Relaxed crystal structures

La2YB3N6 (P-1), relaxed in r2SCAN+rVV10:
{"group": "P-1", "cell": {"a": 6.285, "b": 7.003, "c": 7.788, "alpha": 105.57, "beta": 90.05, "gamma": 116.76}, "sites": [["La", "2i", 0.0615, 0.2942, 0.0808], ["La", "2i", 0.0602, 0.2909, 0.5618], ["Y", "2i", 0.4548, 0.1352, 0.7918], ["B", "2i", 0.2086, 0.0449, 0.2611], ["B", "2i", 0.4015, 0.7313, 0.8377], ["B", "2i", 0.413, 0.7412, 0.522], ["N", "2i", 0.0487, 0.0446, 0.7587], ["N", "2i", 0.296, 0.5983, 0.3457], ["N", "2i", 0.2732, 0.5884, 0.9423], ["N", "2i", 0.2676, 0.7198, 0.6733], ["N", "2i", 0.3332, 0.0902, 0.4388], ["N", "2i", 0.3439, 0.0976, 0.1107]]}

AcBN2 (P-1), relaxed in r2SCAN+rVV10:
{"group": "P-1", "cell": {"a": 6.68, "b": 7.218, "c": 8.03, "alpha": 105.72, "beta": 90.3, "gamma": 116.13}, "sites": [["Ac", "2i", 0.0435, 0.2863, 0.0803], ["Ac", "2i", 0.0493, 0.29, 0.5627], ["Ac", "2i", 0.4459, 0.15, 0.7928], ["B", "2i", 0.2341, 0.075, 0.2712], ["B", "2i", 0.3992, 0.7122, 0.8273], ["B", "2i", 0.4019, 0.7246, 0.5212], ["N", "2i", 0.0108, 0.0196, 0.7535], ["N", "2i", 0.2713, 0.5907, 0.3519], ["N", "2i", 0.2691, 0.5634, 0.9209], ["N", "2i", 0.2737, 0.7136, 0.6734], ["N", "2i", 0.3535, 0.1276, 0.4467], ["N", "2i", 0.3575, 0.1299, 0.1234]]}

NaTh2B3N6 (P-1), relaxed in r2SCAN+rVV10:
{"group": "P-1", "cell": {"a": 6.601, "b": 6.802, "c": 7.733, "alpha": 105.64, "beta": 90.54, "gamma": 119.31}, "sites": [["Th", "2i", 0.0344, 0.2782, 0.0733], ["Th", "2i", 0.0275, 0.2764, 0.5622], ["Na", "2i", 0.4444, 0.1766, 0.8059], ["B", "2i", 0.235, 0.0941, 0.276], ["B", "2i", 0.3926, 0.7166, 0.8303], ["B", "2i", 0.4047, 0.7282, 0.5091], ["N", "2i", 0.0203, 0.0167, 0.7516], ["N", "2i", 0.2432, 0.5819, 0.3404], ["N", "2i", 0.2233, 0.5501, 0.9127], ["N", "2i", 0.2783, 0.7238, 0.6675], ["N", "2i", 0.3398, 0.1473, 0.4617], ["N", "2i", 0.3512, 0.149, 0.1219]]}

CaLaThB3N6 (P-1), relaxed in r2SCAN+rVV10:
{"group": "P-1", "cell": {"a": 6.498, "b": 6.908, "c": 7.691, "alpha": 106.13, "beta": 89.9, "gamma": 117.41}, "sites": [["Th", "2i", 0.0483, 0.2885, 0.082], ["La", "2i", 0.0437, 0.283, 0.5619], ["Ca", "2i", 0.448, 0.1497, 0.7884], ["B", "2i", 0.2296, 0.0714, 0.2654], ["B", "2i", 0.3938, 0.7207, 0.8398], ["B", "2i", 0.4036, 0.7292, 0.5206], ["N", "2i", 0.0239, 0.027, 0.7649], ["N", "2i", 0.2679, 0.5771, 0.3457], ["N", "2i", 0.2446, 0.5698, 0.937], ["N", "2i", 0.2698, 0.7225, 0.6787], ["N", "2i", 0.3438, 0.1189, 0.4474], ["N", "2i", 0.3521, 0.1342, 0.1122]]}

CaLaHfB3N6 (P-1), relaxed in r2SCAN+rVV10:
{"group": "P-1", "cell": {"a": 6.785, "b": 6.424, "c": 7.369, "alpha": 105.81, "beta": 91.16, "gamma": 119.56}, "sites": [["Hf", "2i", 0.0259, 0.2855, 0.0762], ["La", "2i", 0.0158, 0.272, 0.5605], ["Ca", "2i", 0.4355, 0.2168, 0.8048], ["B", "2i", 0.2484, 0.1177, 0.2638], ["B", "2i", 0.3815, 0.7191, 0.8435], ["B", "2i", 0.3985, 0.7174, 0.5126], ["N", "2i", 0.0035, 0.0129, 0.7912], ["N", "2i", 0.2371, 0.5574, 0.3346], ["N", "2i", 0.208, 0.5681, 0.9398], ["N", "2i", 0.2865, 0.7547, 0.6813], ["N", "2i", 0.3516, 0.1689, 0.4598], ["N", "2i", 0.3756, 0.1909, 0.1132]]}

La2YB3N6 (P-1), relaxed in r2SCAN+rVV10:
{"group": "P-1", "cell": {"a": 6.503, "b": 6.688, "c": 7.679, "alpha": 106.45, "beta": 90.18, "gamma": 115.05}, "sites": [["Y", "2i", 0.0359, 0.2849, 0.0806], ["La", "2i", 0.0334, 0.2823, 0.5624], ["La", "2i", 0.4449, 0.1701, 0.7989], ["B", "2i", 0.2377, 0.0853, 0.2653], ["B", "2i", 0.3871, 0.7031, 0.8328], ["B", "2i", 0.3977, 0.7136, 0.5161], ["N", "2i", 0.0101, 0.0169, 0.7679], ["N", "2i", 0.2619, 0.5712, 0.341], ["N", "2i", 0.2454, 0.5471, 0.9268], ["N", "2i", 0.2668, 0.7162, 0.6754], ["N", "2i", 0.353, 0.1372, 0.4504], ["N", "2i", 0.3644, 0.1458, 0.1153]]}

La2LuB3N6 (P-1), relaxed in r2SCAN+rVV10:
{"group": "P-1", "cell": {"a": 6.471, "b": 6.609, "c": 7.643, "alpha": 106.26, "beta": 90.51, "gamma": 114.44}, "sites": [["Lu", "2i", 0.0443, 0.2911, 0.0801], ["La", "2i", 0.0306, 0.28, 0.563], ["La", "2i", 0.445, 0.1668, 0.8003], ["B", "2i", 0.2398, 0.0895, 0.2637], ["B", "2i", 0.3809, 0.6983, 0.8309], ["B", "2i", 0.3982, 0.7093, 0.5127], ["N", "2i", 0.0081, 0.0159, 0.7747], ["N", "2i", 0.2632, 0.5684, 0.3366], ["N", "2i", 0.2361, 0.5473, 0.9277], ["N", "2i", 0.2647, 0.7122, 0.6708], ["N", "2i", 0.3528, 0.1393, 0.4507], ["N", "2i", 0.3708, 0.1562, 0.1171]]}

CaLaThB3N6 (P-1), relaxed in r2SCAN+rVV10:
{"group": "P-1", "cell": {"a": 6.638, "b": 6.783, "c": 7.686, "alpha": 105.19, "beta": 91.57, "gamma": 117.46}, "sites": [["La", "2i", 0.0176, 0.2713, 0.0689], ["Th", "2i", 0.0337, 0.2825, 0.567], ["Ca", "2i", 0.4376, 0.1973, 0.8164], ["B", "2i", 0.2368, 0.0957, 0.2831], ["B", "2i", 0.4007, 0.7106, 0.8206], ["B", "2i", 0.3989, 0.7289, 0.5031], ["N", "2i", 0.0138, 0.0114, 0.74], ["N", "2i", 0.2442, 0.6039, 0.3306], ["N", "2i", 0.2569, 0.5329, 0.8988], ["N", "2i", 0.2782, 0.7276, 0.6643], ["N", "2i", 0.3505, 0.1629, 0.472], ["N", "2i", 0.3495, 0.139, 0.1256]]}

CaLaThB3N6 (P-1), relaxed in r2SCAN+rVV10:
{"group": "P-1", "cell": {"a": 7.334, "b": 7.375, "c": 7.332, "alpha": 111.7, "beta": 108.71, "gamma": 110.6}, "sites": [["Th", "2i", 0.7043, 0.8092, 0.2531], ["La", "2i", 0.2385, 0.6962, 0.79], ["Ca", "2i", 0.7855, 0.2535, 0.701], ["B", "2i", 0.3677, 0.1157, 0.2461], ["B", "2i", 0.2601, 0.3704, 0.1401], ["B", "2i", 0.1371, 0.2481, 0.3746], ["N", "2i", 0.496, 0.0025, 0.2473], ["N", "2i", 0.2767, 0.4955, 0.023], ["N", "2i", 0.0081, 0.2385, 0.4937], ["N", "2i", 0.1493, 0.3866, 0.2743], ["N", "2i", 0.2503, 0.1193, 0.3735], ["N", "2i", 0.358, 0.2241, 0.1131]]}

CaLaThB3N6 (P-1), relaxed in r2SCAN+rVV10:
{"group": "P-1", "cell": {"a": 6.461, "b": 6.721, "c": 7.744, "alpha": 107.81, "beta": 89.31, "gamma": 113.96}, "sites": [["Th", "2i", 0.0374, 0.2934, 0.0914], ["Ca", "2i", 0.0361, 0.2755, 0.5556], ["La", "2i", 0.4405, 0.1555, 0.78], ["B", "2i", 0.2374, 0.0879, 0.2715], ["B", "2i", 0.3979, 0.6979, 0.8373], ["B", "2i", 0.3909, 0.7045, 0.5215], ["N", "2i", 0.0102, 0.0162, 0.76], ["N", "2i", 0.2582, 0.5827, 0.3436], ["N", "2i", 0.2643, 0.5603, 0.9457], ["N", "2i", 0.2668, 0.6966, 0.6826], ["N", "2i", 0.3617, 0.1504, 0.4513], ["N", "2i", 0.3558, 0.1481, 0.1165]]}
